Relaxed surfaces of Ti4Al2Bi (P4/nmm)

Miller indices refer to the conventional cell with roughly a = 4.0 Å, c = 15.4 Å. A slab's termination, or an adsorbate's site, needn't be the most stable one. Unless it was free, the lattice is the bulk crystal's, which may come from another functional.

A (001) slab (4 Al, 2 Bi and 8 Ti atoms), relaxed in r2SCAN:
14
Lattice="4.0357 0 0 0 4.0357 0 0 0 27.4903" pbc="T T F"
Bi 1.009 1.009 7.433
Ti 3.027 3.027 7.7
Ti 3.027 1.009 9.75
Ti 1.009 3.027 9.75
Al 1.009 1.009 11.766
Al 3.027 3.027 11.752
Ti 3.027 1.009 13.743
Ti 1.009 3.027 13.743
Al 1.009 1.009 15.734
Al 3.027 3.027 15.72
Ti 3.027 1.009 17.735
Ti 1.009 3.027 17.735
Ti 1.009 1.009 19.784
Bi 3.027 3.027 20.053

A (113) slab (20 Al, 10 Bi and 40 Ti atoms, net moment 0.8 μB), relaxed in r2SCAN:
70
Lattice="5.7074 0 0 2.8537 17.6057 0 0 0 26.2168" pbc="T T F"
Bi 5.707 4.515 6.901
Ti 2.854 4.652 7.676
Ti 1.435 2.07 7.809
Ti 4.273 2.07 7.809
Al 2.854 17.196 7.901
Al 5.707 17.171 7.874
Ti 4.279 14.804 8.279
Ti 7.135 14.804 8.279
Al 2.854 12.303 8.366
Al 5.707 12.332 8.362
Bi 2.854 7.469 8.458
Ti 5.707 7.053 8.667
Ti 4.362 9.936 8.732
Ti 7.052 9.936 8.732
Ti 5.707 3.53 9.727
Ti 1.436 0.669 10.144
Ti 4.271 0.669 10.144
Bi 2.854 3.226 10.055
Al 2.854 15.87 10.413
Al 5.707 15.873 10.427
Ti 4.277 13.458 10.652
Ti 7.137 13.458 10.652
Al 2.854 11.017 10.855
Al 5.707 11.016 10.894
Ti 2.854 5.875 11.07
Ti 1.446 8.55 11.057
Ti 4.262 8.55 11.057
Bi 5.707 6.006 11.254
Bi 5.707 1.907 12.386
Ti 2.854 2.037 12.625
Ti 4.271 16.912 12.637
Ti 7.143 16.912 12.637
Al 2.854 14.497 12.902
Al 5.707 14.486 12.887
Ti 4.276 12.057 13.1
Ti 7.139 12.057 13.1
Al 2.854 9.614 13.313
Al 5.707 9.626 13.326
Ti 5.707 4.472 13.596
Ti 1.435 7.204 13.583
Ti 4.272 7.204 13.583
Bi 2.854 4.603 13.834
Bi 2.854 0.502 14.966
Ti 5.707 0.632 15.151
Ti 4.261 15.562 15.158
Ti 7.154 15.562 15.158
Al 5.707 13.095 15.313
Al 2.854 13.093 15.352
Ti 4.278 10.657 15.564
Ti 7.137 10.657 15.564
Al 2.854 8.242 15.804
Al 5.707 8.239 15.79
Ti 1.418 5.838 16.078
Ti 4.289 5.838 16.078
Bi 5.707 3.281 16.165
Ti 2.854 2.979 16.49
Ti 4.363 14.169 17.478
Ti 7.052 14.169 17.478
Ti 5.707 17.051 17.55
Bi 2.854 16.636 17.76
Ti 4.279 9.301 17.942
Ti 7.136 9.301 17.942
Al 2.854 11.804 17.851
Al 5.707 11.775 17.855
Al 2.854 6.913 18.322
Ti 1.419 4.433 18.412
Ti 4.288 4.433 18.412
Al 5.707 6.938 18.351
Ti 5.707 1.85 18.542
Bi 2.854 1.986 19.315

A (100) slab (12 Al, 6 Bi and 24 Ti atoms), relaxed in r2SCAN:
42
Lattice="4.0357 0 0 0 15.384 0 0 0 24.7893" pbc="T T F"
Bi 1.009 9.278 6.967
Ti 3.027 0.119 7.448
Al 1.009 2.124 7.425
Ti 3.027 4.073 7.431
Ti 3.027 11.458 7.394
Al 1.009 13.499 7.402
Ti 1.009 6.252 7.46
Ti 3.027 9.077 9.144
Ti 1.009 11.366 9.224
Al 3.027 13.441 9.338
Ti 1.009 0.117 9.388
Al 3.027 2.08 9.401
Ti 1.009 4.056 9.491
Bi 3.027 6.206 9.456
Bi 1.009 9.25 11.237
Ti 3.027 11.425 11.291
Al 1.009 13.399 11.315
Ti 3.027 0.019 11.396
Al 1.009 2.038 11.456
Ti 3.027 4.021 11.48
Ti 1.009 6.383 11.516
Ti 3.027 9 13.273
Ti 1.009 11.363 13.308
Al 3.027 13.346 13.333
Ti 1.009 15.364 13.392
Al 3.027 1.985 13.474
Ti 1.009 3.958 13.498
Bi 3.027 6.133 13.552
Bi 1.009 9.178 15.335
Ti 3.027 11.328 15.298
Al 1.009 13.304 15.388
Ti 3.027 15.267 15.401
Al 1.009 1.943 15.451
Ti 3.027 4.017 15.565
Ti 1.009 6.306 15.645
Ti 3.027 9.137 17.331
Ti 1.009 15.264 17.341
Al 3.027 1.885 17.387
Ti 1.009 3.925 17.395
Ti 1.009 11.312 17.359
Al 3.027 13.26 17.365
Bi 3.027 6.105 17.823

A (112) slab (16 Al, 8 Bi and 32 Ti atoms, net moment 1.6 μB), relaxed in r2SCAN with the first 22 atoms held:
56
Lattice="5.7074 0 0 0 16.4086 0 0 0 25.263" pbc="T T F"
Ti 1.427 1.718 10.613
Ti 4.281 1.718 10.613
Ti 2.854 6.939 11.028
Bi 0 7.21 11.129
Al 0 15.789 11.268
Al 2.854 15.801 11.272
Ti 1.427 13.431 11.915
Ti 4.281 13.431 11.915
Al 0 11.073 12.562
Al 2.854 11.061 12.558
Bi 0 3.243 12.701
Ti 2.854 3.514 12.802
Ti 1.427 8.735 13.217
Ti 4.281 8.735 13.217
Ti 1.427 0.725 13.289
Ti 4.281 0.725 13.289
Ti 0 5.946 13.704
Bi 2.854 6.217 13.804
Al 0 14.808 13.948
Al 2.854 14.796 13.943
Ti 1.427 12.438 14.59
Ti 4.281 12.438 14.59
Bi 0 5.114 6.984
Ti 2.854 5.419 7.613
Ti 1.324 10.677 8.033
Ti 4.384 10.677 8.033
Ti 1.386 2.722 8.117
Ti 4.322 2.722 8.117
Bi 2.854 8.223 8.152
Ti 0 7.869 8.399
Al 0 0.268 8.548
Al 2.854 0.267 8.558
Ti 1.426 14.385 9.303
Ti 4.282 14.385 9.303
Al 2.854 12.045 9.899
Ti 0 4.523 9.971
Al 0 12.049 9.961
Bi 2.854 4.246 10.116
Ti 1.443 9.666 10.505
Ti 4.264 9.666 10.505
Al 0 10.07 15.2
Al 2.854 10.067 15.207
Ti 0 2.581 15.422
Bi 2.854 2.261 15.633
Ti 1.4 7.721 15.878
Ti 4.307 7.721 15.878
Ti 1.342 16.201 15.87
Ti 4.366 16.201 15.87
Ti 2.854 5.091 16.31
Al 0 13.911 16.673
Al 2.854 13.949 16.654
Bi 0 5.268 16.774
Ti 1.438 11.487 17.13
Ti 4.269 11.487 17.13
Al 2.854 9.142 17.769
Al 0 9.222 17.781

A (111) slab (16 Al, 8 Bi and 32 Ti atoms, net moment 1.5 μB), relaxed in r2SCAN with the first 22 atoms held:
56
Lattice="5.7074 0 0 2.8537 15.6465 0 0 0 25.6052" pbc="T T F"
Ti 4.281 14.085 10.876
Ti 7.134 14.085 10.876
Ti 5.707 7.537 11.113
Bi 2.854 7.821 11.165
Ti 1.427 2.322 11.597
Ti 4.281 2.322 11.597
Al 2.854 11.872 11.917
Al 5.707 11.86 11.915
Al 2.854 0.131 12.641
Al 5.707 0.143 12.644
Ti 4.281 9.681 12.962
Ti 7.134 9.681 12.962
Bi 2.854 4.182 13.393
Ti 5.707 4.466 13.445
Ti 4.281 13.565 13.682
Ti 7.134 13.565 13.682
Ti 2.854 7.016 13.919
Bi 5.707 7.301 13.971
Ti 1.427 1.802 14.402
Ti 4.281 1.802 14.402
Al 2.854 11.339 14.72
Al 5.707 11.352 14.723
Bi 2.854 5.068 7.397
Ti 4.198 10.656 7.528
Ti 7.217 10.656 7.528
Ti 5.707 5.43 8
Bi 5.707 8.275 8.062
Ti 4.283 14.545 8.231
Ti 7.132 14.545 8.231
Ti 2.854 7.988 8.363
Ti 1.469 2.916 8.898
Ti 4.238 2.916 8.898
Al 5.707 12.355 9.14
Al 2.854 12.361 9.197
Al 2.854 0.667 9.835
Al 5.707 0.671 9.828
Ti 4.303 10.126 10.134
Ti 7.112 10.126 10.134
Ti 2.854 4.99 10.442
Bi 5.707 4.723 10.668
Al 5.707 15.237 15.395
Al 2.854 15.258 15.427
Ti 4.246 9.138 15.776
Ti 7.169 9.138 15.776
Ti 2.854 3.968 16.191
Bi 5.707 3.663 16.477
Ti 4.277 13.037 16.474
Ti 7.138 13.037 16.474
Ti 5.707 6.582 16.631
Ti 1.517 1.25 17.112
Ti 4.19 1.25 17.112
Bi 2.854 6.856 17.051
Al 5.707 10.822 17.403
Al 2.854 10.883 17.399
Al 5.707 14.748 18.116
Al 2.854 14.802 18.101

A (101) slab (12 Al, 6 Bi and 24 Ti atoms), relaxed in r2SCAN with the first 16 atoms held:
42
Lattice="4.0357 0 0 0 15.9046 0 0 0 26.4635" pbc="T T F"
Ti 1.009 2.028 11.306
Ti 3.027 9.78 11.254
Al 1.009 11.667 11.749
Ti 3.027 4.394 11.927
Ti 3.027 13.6 12.256
Bi 3.027 7.182 12.658
Al 1.009 15.521 12.76
Ti 1.009 9.268 13.205
Ti 3.027 1.516 13.258
Al 3.027 11.168 13.704
Bi 1.009 3.602 13.805
Ti 1.009 13.088 14.208
Ti 1.009 6.391 14.537
Al 3.027 15.021 14.715
Ti 1.009 1.004 15.21
Ti 3.027 8.756 15.157
Ti 3.027 11.159 7.407
Al 1.009 12.89 7.841
Bi 3.027 8.497 8.254
Ti 3.027 14.681 8.421
Al 1.009 0.574 8.911
Ti 1.009 10.477 9.241
Ti 3.027 2.41 9.442
Bi 1.009 4.408 9.542
Ti 3.027 6.251 9.786
Al 3.027 12.279 9.825
Ti 1.009 14.104 10.37
Ti 1.009 7.849 10.559
Al 3.027 0.103 10.849
Al 1.009 10.682 15.615
Ti 3.027 2.935 15.905
Ti 3.027 12.585 16.093
Al 1.009 14.41 16.638
Ti 1.009 4.534 16.676
Bi 3.027 6.377 16.923
Ti 1.009 8.375 17.022
Ti 3.027 0.307 17.222
Al 3.027 10.211 17.553
Ti 1.009 12.008 18.042
Bi 1.009 2.288 18.21
Al 3.027 13.8 18.622
Ti 1.009 15.531 19.056

A (111) slab (16 Al, 8 Bi and 32 Ti atoms), relaxed in r2SCAN with the first 24 atoms held:
56
Lattice="5.7074 0 0 2.8537 15.6465 0 0 0 25.199" pbc="T T F"
Ti 4.281 10.722 10.476
Ti 7.134 10.722 10.476
Bi 2.854 5.223 10.907
Ti 5.707 5.507 10.96
Ti 4.281 14.606 11.197
Ti 7.134 14.606 11.197
Ti 2.854 8.057 11.433
Bi 5.707 8.342 11.486
Ti 1.427 2.842 11.917
Ti 4.281 2.842 11.917
Al 2.854 12.38 12.235
Al 5.707 12.393 12.237
Al 2.854 0.664 12.964
Al 5.707 0.651 12.962
Ti 4.281 10.202 13.282
Ti 7.134 10.202 13.282
Bi 5.707 4.702 13.713
Ti 2.854 4.987 13.766
Ti 4.281 14.085 14.002
Ti 7.134 14.085 14.002
Ti 5.707 7.537 14.239
Bi 2.854 7.821 14.292
Ti 1.427 2.322 14.723
Ti 4.281 2.322 14.723
Al 5.707 1.6 7.502
Al 2.854 1.665 7.508
Bi 5.707 5.705 7.829
Ti 4.357 11.24 7.857
Ti 7.058 11.24 7.857
Ti 2.854 5.985 8.262
Bi 2.854 8.851 8.424
Ti 4.285 15.094 8.448
Ti 7.129 15.094 8.448
Ti 5.707 8.608 8.691
Ti 1.377 3.415 9.104
Ti 4.33 3.415 9.104
Al 2.854 12.912 9.465
Al 5.707 12.925 9.51
Al 2.854 1.177 10.159
Al 5.707 1.176 10.162
Al 2.854 11.867 15.04
Al 5.707 11.868 15.037
Al 2.854 0.132 15.734
Al 5.707 0.119 15.689
Ti 4.33 9.629 16.095
Ti 7.085 9.629 16.095
Ti 5.707 4.436 16.508
Bi 2.854 4.193 16.775
Ti 4.276 13.597 16.751
Ti 7.139 13.597 16.751
Ti 2.854 7.059 16.937
Ti 1.35 1.804 17.342
Ti 4.357 1.804 17.342
Bi 5.707 7.34 17.37
Al 2.854 11.379 17.691
Al 5.707 11.444 17.697

A (110) slab (16 Al, 8 Bi and 32 Ti atoms, net moment 1.2 μB), relaxed in r2SCAN with the first 28 atoms held:
56
Lattice="5.7074 0 0 0 15.384 0 0 0 24.6879" pbc="T T F"
Ti 1.427 0 10.204
Ti 4.281 0 10.204
Ti 1.427 3.95 10.204
Ti 4.281 3.95 10.204
Ti 1.427 11.434 10.204
Ti 4.281 11.434 10.204
Al 0 1.986 11.631
Al 2.854 1.998 11.631
Bi 0 6.106 11.631
Ti 2.854 6.395 11.631
Ti 0 8.989 11.631
Bi 2.854 9.278 11.631
Al 0 13.386 11.631
Al 2.854 13.398 11.631
Ti 1.427 0 13.057
Ti 4.281 0 13.057
Ti 1.427 3.95 13.057
Ti 4.281 3.95 13.057
Ti 1.427 11.434 13.057
Ti 4.281 11.434 13.057
Al 0 1.998 14.484
Al 2.854 1.986 14.484
Bi 2.854 6.106 14.484
Ti 0 6.395 14.484
Ti 2.854 8.989 14.484
Bi 0 9.278 14.484
Al 0 13.398 14.484
Al 2.854 13.386 14.484
Ti 1.341 3.915 7.529
Ti 4.366 3.915 7.529
Ti 1.559 11.484 7.496
Ti 4.148 11.484 7.496
Ti 1.389 15.375 7.498
Ti 4.319 15.375 7.498
Bi 2.854 6.176 8.511
Bi 0 9.241 8.484
Al 0 1.951 8.834
Al 2.854 1.958 8.792
Ti 0 6.288 8.824
Ti 2.854 9.105 8.824
Al 0 13.383 8.796
Al 2.854 13.443 8.839
Ti 1.427 0.006 15.891
Ti 4.28 0.006 15.891
Ti 1.394 3.96 15.926
Ti 4.313 3.96 15.926
Ti 1.467 11.415 15.935
Ti 4.241 11.415 15.935
Al 0 1.954 17.205
Al 2.854 2.019 17.222
Ti 2.854 6.487 17.198
Ti 0 8.874 17.198
Al 0 13.381 17.207
Al 2.854 13.44 17.201
Bi 0 5.966 17.576
Bi 2.854 9.397 17.582

A (112) slab (16 Al, 8 Bi and 32 Ti atoms), relaxed in r2SCAN:
56
Lattice="5.7074 0 0 0 16.4086 0 0 0 25.3299" pbc="T T F"
Ti 1.365 2.535 7.534
Ti 4.342 2.535 7.534
Bi 2.854 8.985 7.673
Al 0 0.17 7.985
Al 2.854 0.186 7.984
Ti 0 8.832 8.135
Ti 1.436 14.281 8.719
Ti 4.272 14.281 8.719
Bi 2.854 4.475 9.014
Al 0 11.839 9.204
Al 2.854 11.916 9.24
Ti 0 4.289 9.553
Ti 1.445 1.812 10.027
Ti 4.262 1.812 10.027
Ti 2.854 7.202 10.147
Ti 1.447 9.69 10.159
Ti 4.26 9.69 10.159
Bi 0 7.127 10.526
Al 0 15.745 10.615
Al 2.854 15.758 10.622
Ti 1.425 13.362 11.254
Ti 4.283 13.362 11.254
Ti 2.854 3.509 11.934
Al 0 11.085 12.089
Al 2.854 11.084 12.087
Bi 0 3.276 12.256
Ti 1.427 0.738 12.62
Ti 4.281 0.738 12.62
Ti 1.427 8.726 12.706
Ti 4.28 8.726 12.706
Bi 2.854 6.188 13.07
Al 0 14.788 13.239
Al 2.854 14.787 13.237
Ti 0 5.955 13.393
Ti 1.429 12.511 14.073
Ti 4.278 12.511 14.073
Al 0 10.114 14.705
Al 2.854 10.127 14.712
Bi 2.854 2.336 14.8
Ti 0 2.262 15.18
Ti 1.407 16.183 15.168
Ti 4.301 16.183 15.168
Ti 1.409 7.651 15.299
Ti 4.299 7.651 15.299
Ti 2.854 5.175 15.772
Al 0 13.957 16.085
Al 2.854 14.034 16.123
Bi 0 4.988 16.311
Ti 1.418 11.592 16.608
Ti 4.289 11.592 16.608
Ti 2.854 0.631 17.192
Al 0 9.279 17.342
Al 2.854 9.293 17.341
Bi 0 0.478 17.654
Ti 1.489 6.928 17.792
Ti 4.218 6.928 17.792
